Relaxed structures from a DFT study of NH3 adsorbed on Ru(0001) precovered with 0.6 cymene per nm²

They can include metastable forms and reference structures, such as a clean host or a free molecule. Learned potentials proposed many of the starting structures, and made any amorphous part.

A slab (C10H17NRu100), relaxed in rev-vdW-DF2 with the first 50 atoms held:
128
Lattice="13.5531 0 0 -6.7765 11.7373 0 0 0 25" pbc="T T F"
Ru 0 1.565 6
Ru 2.711 1.565 6
Ru 5.421 1.565 6
Ru 8.132 1.565 6
Ru 10.842 1.565 6
Ru -1.355 3.912 6
Ru 1.355 3.912 6
Ru 4.066 3.912 6
Ru 6.777 3.912 6
Ru 9.487 3.912 6
Ru -2.711 6.26 6
Ru 0 6.26 6
Ru 2.711 6.26 6
Ru 5.421 6.26 6
Ru 8.132 6.26 6
Ru -4.066 8.607 6
Ru -1.355 8.607 6
Ru 1.355 8.607 6
Ru 4.066 8.607 6
Ru 6.776 8.607 6
Ru -5.421 10.955 6
Ru -2.711 10.955 6
Ru 0 10.955 6
Ru 2.711 10.955 6
Ru 5.421 10.955 6
Ru 1.355 0.782 8.138
Ru 4.066 0.782 8.138
Ru 6.777 0.782 8.138
Ru 9.487 0.782 8.138
Ru 12.198 0.782 8.138
Ru 0 3.13 8.138
Ru 2.711 3.13 8.138
Ru 5.421 3.13 8.138
Ru 8.132 3.13 8.138
Ru 10.843 3.13 8.138
Ru -1.355 5.477 8.138
Ru 1.355 5.477 8.138
Ru 4.066 5.477 8.138
Ru 6.777 5.477 8.138
Ru 9.487 5.477 8.138
Ru -2.711 7.825 8.138
Ru 0 7.825 8.138
Ru 2.711 7.825 8.138
Ru 5.421 7.825 8.138
Ru 8.132 7.825 8.138
Ru -4.066 10.172 8.138
Ru -1.355 10.172 8.138
Ru 1.355 10.172 8.138
Ru 4.066 10.172 8.138
Ru 6.777 10.172 8.138
Ru -2.713 10.953 10.25
Ru -0.006 1.569 10.284
Ru 2.708 1.567 10.277
Ru 5.423 1.56 10.275
Ru 8.131 1.565 10.29
Ru 10.84 1.565 10.277
Ru -1.359 3.917 10.277
Ru 1.357 3.917 10.273
Ru 4.06 3.916 10.265
Ru 6.776 3.916 10.276
Ru 9.483 3.912 10.265
Ru -2.712 6.265 10.282
Ru 0.003 6.257 10.275
Ru 2.713 6.26 10.269
Ru 5.418 6.261 10.274
Ru 8.129 6.265 10.276
Ru -4.062 8.613 10.282
Ru -1.36 8.61 10.278
Ru 1.355 8.611 10.269
Ru 4.067 8.605 10.275
Ru 6.775 8.611 10.267
Ru -5.427 10.956 10.277
Ru -0.005 10.958 10.271
Ru 2.706 10.952 10.285
Ru 5.416 10.954 10.264
Ru 1.305 0.814 12.349
Ru 12.207 0.779 12.323
Ru -0.005 3.146 12.336
Ru 2.709 3.168 12.33
Ru 5.426 3.169 12.328
Ru 8.109 3.153 12.332
Ru 10.856 3.156 12.328
Ru -1.356 5.471 12.339
Ru 1.362 5.467 12.338
Ru 4.065 5.478 12.342
Ru 6.78 5.476 12.341
Ru 9.486 5.48 12.342
Ru 0.037 7.795 12.332
Ru 2.724 7.821 12.336
Ru 5.424 7.827 12.343
Ru 8.107 7.805 12.333
Ru 1.39 10.14 12.331
Ru 4.083 10.148 12.335
Ru 6.735 10.156 12.334
Ru 4.061 0.809 12.354
Ru 6.789 0.811 12.352
Ru 9.495 0.783 12.399
Ru -2.712 7.781 12.351
Ru -1.311 10.131 12.447
Ru -4.095 10.161 12.385
C -1.394 11.642 14.368
C 4.087 0.561 14.495
H 1.27 1.223 14.52
C -2.445 9.438 14.458
H 6.256 0.538 14.614
N 9.581 0.845 14.606
H -0.075 7.662 14.566
C -3.759 10.056 14.551
C -1.234 10.216 14.586
C -3.873 11.478 14.605
H -2.398 8.372 14.729
H 0.889 10.041 14.772
H 10.488 1.228 14.891
H 4.061 1.56 14.941
H 8.842 1.452 14.975
H -4.574 9.452 14.96
H 2.706 11.642 15.001
C 1.646 0.364 15.138
H -5.944 11.371 15.238
C -0.012 9.726 15.358
C 0.055 8.215 15.525
H 1.033 7.91 15.924
H 1.849 0.825 16.122
H -0.73 7.847 16.205
C 0.055 10.401 16.739
H 0.094 11.498 16.665
H -0.832 10.138 17.338
H 0.947 10.062 17.289

A slab (C10H17NRu100), relaxed in rev-vdW-DF2 with the first 50 atoms held:
128
Lattice="13.5531 0 0 -6.7765 11.7373 0 0 0 25" pbc="T T F"
Ru 0 1.565 6
Ru 2.711 1.565 6
Ru 5.421 1.565 6
Ru 8.132 1.565 6
Ru 10.842 1.565 6
Ru -1.355 3.912 6
Ru 1.355 3.912 6
Ru 4.066 3.912 6
Ru 6.777 3.912 6
Ru 9.487 3.912 6
Ru -2.711 6.26 6
Ru 0 6.26 6
Ru 2.711 6.26 6
Ru 5.421 6.26 6
Ru 8.132 6.26 6
Ru -4.066 8.607 6
Ru -1.355 8.607 6
Ru 1.355 8.607 6
Ru 4.066 8.607 6
Ru 6.776 8.607 6
Ru -5.421 10.955 6
Ru -2.711 10.955 6
Ru 0 10.955 6
Ru 2.711 10.955 6
Ru 5.421 10.955 6
Ru 1.355 0.782 8.138
Ru 4.066 0.782 8.138
Ru 6.777 0.782 8.138
Ru 9.487 0.782 8.138
Ru 12.198 0.782 8.138
Ru 0 3.13 8.138
Ru 2.711 3.13 8.138
Ru 5.421 3.13 8.138
Ru 8.132 3.13 8.138
Ru 10.843 3.13 8.138
Ru -1.355 5.477 8.138
Ru 1.355 5.477 8.138
Ru 4.066 5.477 8.138
Ru 6.777 5.477 8.138
Ru 9.487 5.477 8.138
Ru -2.711 7.825 8.138
Ru 0 7.825 8.138
Ru 2.711 7.825 8.138
Ru 5.421 7.825 8.138
Ru 8.132 7.825 8.138
Ru -4.066 10.172 8.138
Ru -1.355 10.172 8.138
Ru 1.355 10.172 8.138
Ru 4.066 10.172 8.138
Ru 6.777 10.172 8.138
Ru 1.353 8.609 10.248
Ru -0.004 1.567 10.265
Ru 2.712 1.567 10.277
Ru 5.419 1.566 10.272
Ru 8.127 1.568 10.26
Ru 10.841 1.568 10.278
Ru -1.359 3.912 10.278
Ru 1.355 3.912 10.286
Ru 4.068 3.917 10.277
Ru 6.778 3.914 10.274
Ru 9.486 3.913 10.277
Ru -2.715 6.263 10.26
Ru 0.003 6.262 10.277
Ru 2.709 6.26 10.274
Ru 5.418 6.262 10.263
Ru 8.131 6.258 10.274
Ru -4.067 8.609 10.272
Ru -1.358 8.607 10.279
Ru 4.065 8.609 10.274
Ru 6.773 8.604 10.277
Ru -5.422 10.953 10.277
Ru -2.718 10.959 10.285
Ru -0.001 10.958 10.279
Ru 2.71 10.951 10.278
Ru 5.421 10.956 10.286
Ru 1.351 0.785 12.342
Ru 4.054 0.805 12.337
Ru 6.784 0.83 12.332
Ru 9.481 0.8 12.322
Ru 12.203 0.759 12.332
Ru 0.023 3.137 12.332
Ru 2.715 3.131 12.342
Ru 5.424 3.126 12.343
Ru 8.108 3.13 12.333
Ru 4.097 5.446 12.332
Ru -1.374 5.475 12.323
Ru 6.78 5.475 12.339
Ru 9.475 5.499 12.333
Ru -2.748 7.795 12.333
Ru 5.465 7.813 12.332
Ru 8.137 7.824 12.343
Ru -4.09 10.171 12.337
Ru 6.779 10.168 12.342
Ru 10.843 3.13 12.396
Ru 1.355 5.429 12.354
Ru -0.031 7.805 12.364
Ru 2.755 7.8 12.406
Ru -1.399 10.198 12.364
Ru 1.358 10.21 12.365
Ru 4.108 10.195 12.354
H -1.763 10.407 14.2
C 1.435 7.147 14.411
C 2.675 9.251 14.414
C 2.711 7.813 14.549
C 0.179 7.867 14.523
C 1.436 10 14.525
N 10.843 3.131 14.598
C 0.174 9.308 14.602
H 1.406 6.078 14.683
H 3.596 9.795 14.687
H 10.039 2.599 14.946
H 11.706 2.703 14.95
H 10.779 4.094 14.944
H -0.665 7.313 14.932
H 1.512 11.008 14.932
H 3.908 6.074 15.036
H 4.81 7.611 15.047
C -1.074 10.042 15.068
H 6.535 0.335 15.163
C 3.839 7.146 15.291
H -2.427 8.324 15.264
C -0.785 11.355 15.8
C -2.045 9.165 15.864
H 5.042 0.097 16.078
H -2.917 9.765 16.162
H 3.682 7.23 16.383
H -0.2 11.173 16.716
H -1.561 8.77 16.772

A slab (C10H17NRu100), relaxed in rev-vdW-DF2 with the first 50 atoms held:
128
Lattice="13.5531 0 0 -6.7765 11.7373 0 0 0 25" pbc="T T F"
Ru 0 1.565 6
Ru 2.711 1.565 6
Ru 5.421 1.565 6
Ru 8.132 1.565 6
Ru 10.842 1.565 6
Ru -1.355 3.912 6
Ru 1.355 3.912 6
Ru 4.066 3.912 6
Ru 6.777 3.912 6
Ru 9.487 3.912 6
Ru -2.711 6.26 6
Ru 0 6.26 6
Ru 2.711 6.26 6
Ru 5.421 6.26 6
Ru 8.132 6.26 6
Ru -4.066 8.607 6
Ru -1.355 8.607 6
Ru 1.355 8.607 6
Ru 4.066 8.607 6
Ru 6.776 8.607 6
Ru -5.421 10.955 6
Ru -2.711 10.955 6
Ru 0 10.955 6
Ru 2.711 10.955 6
Ru 5.421 10.955 6
Ru 1.355 0.782 8.138
Ru 4.066 0.782 8.138
Ru 6.777 0.782 8.138
Ru 9.487 0.782 8.138
Ru 12.198 0.782 8.138
Ru 0 3.13 8.138
Ru 2.711 3.13 8.138
Ru 5.421 3.13 8.138
Ru 8.132 3.13 8.138
Ru 10.843 3.13 8.138
Ru -1.355 5.477 8.138
Ru 1.355 5.477 8.138
Ru 4.066 5.477 8.138
Ru 6.777 5.477 8.138
Ru 9.487 5.477 8.138
Ru -2.711 7.825 8.138
Ru 0 7.825 8.138
Ru 2.711 7.825 8.138
Ru 5.421 7.825 8.138
Ru 8.132 7.825 8.138
Ru -4.066 10.172 8.138
Ru -1.355 10.172 8.138
Ru 1.355 10.172 8.138
Ru 4.066 10.172 8.138
Ru 6.777 10.172 8.138
Ru 5.418 6.261 10.248
Ru -0.001 1.565 10.277
Ru 2.71 1.565 10.278
Ru 5.42 1.567 10.283
Ru 8.133 1.567 10.28
Ru 10.845 1.566 10.275
Ru -1.357 3.909 10.264
Ru 1.35 3.917 10.27
Ru 4.071 3.914 10.276
Ru 6.771 3.914 10.275
Ru 9.487 3.915 10.266
Ru -2.713 6.259 10.278
Ru -0.001 6.262 10.272
Ru 2.709 6.258 10.277
Ru 8.128 6.262 10.275
Ru -4.065 8.607 10.285
Ru -1.358 8.607 10.276
Ru 1.347 8.61 10.285
Ru 4.065 8.612 10.282
Ru 6.777 8.604 10.278
Ru -5.425 10.957 10.268
Ru -2.71 10.956 10.274
Ru -0.003 10.957 10.276
Ru 2.712 10.957 10.265
Ru 5.416 10.955 10.27
Ru 1.381 0.779 12.332
Ru 4.061 0.787 12.341
Ru 6.785 0.783 12.342
Ru 9.465 0.777 12.334
Ru 2.682 3.105 12.331
Ru 8.164 3.099 12.328
Ru 0.015 3.152 12.33
Ru 10.831 3.15 12.328
Ru -1.352 5.474 12.345
Ru 1.315 5.454 12.33
Ru 9.532 5.466 12.331
Ru -2.71 7.818 12.342
Ru -0.025 7.824 12.337
Ru -4.076 10.175 12.341
Ru -1.355 10.173 12.34
Ru 1.351 10.193 12.338
Ru 4.052 10.2 12.324
Ru 6.796 10.188 12.324
Ru 12.198 0.787 12.401
Ru 5.425 3.08 12.358
Ru 4.035 5.455 12.366
Ru 6.819 5.452 12.41
Ru 2.667 7.852 12.36
Ru 5.422 7.857 12.365
Ru 8.175 7.852 12.354
H 2.313 8.026 14.219
C 5.525 4.763 14.405
C 6.723 6.892 14.416
C 4.255 5.458 14.53
C 5.469 7.617 14.524
N 12.212 0.865 14.603
C 6.786 5.455 14.551
C 4.222 6.894 14.613
H 5.516 3.692 14.675
H 7.632 7.454 14.692
H 12.267 1.84 14.915
H 3.423 4.882 14.933
H 5.527 8.621 14.942
H 11.352 0.446 14.973
H 13.024 0.354 14.964
H 8.012 3.739 15.043
H 8.887 5.293 15.054
C 2.962 7.603 15.087
H 1.62 5.868 15.16
C 7.924 4.81 15.297
H 3.769 9.626 15.295
C 1.968 6.69 15.807
C 3.239 8.872 15.899
H 1.077 7.269 16.09
H 2.286 9.322 16.211
H 7.762 4.893 16.388
H 2.415 6.263 16.719
H 3.834 8.643 16.797
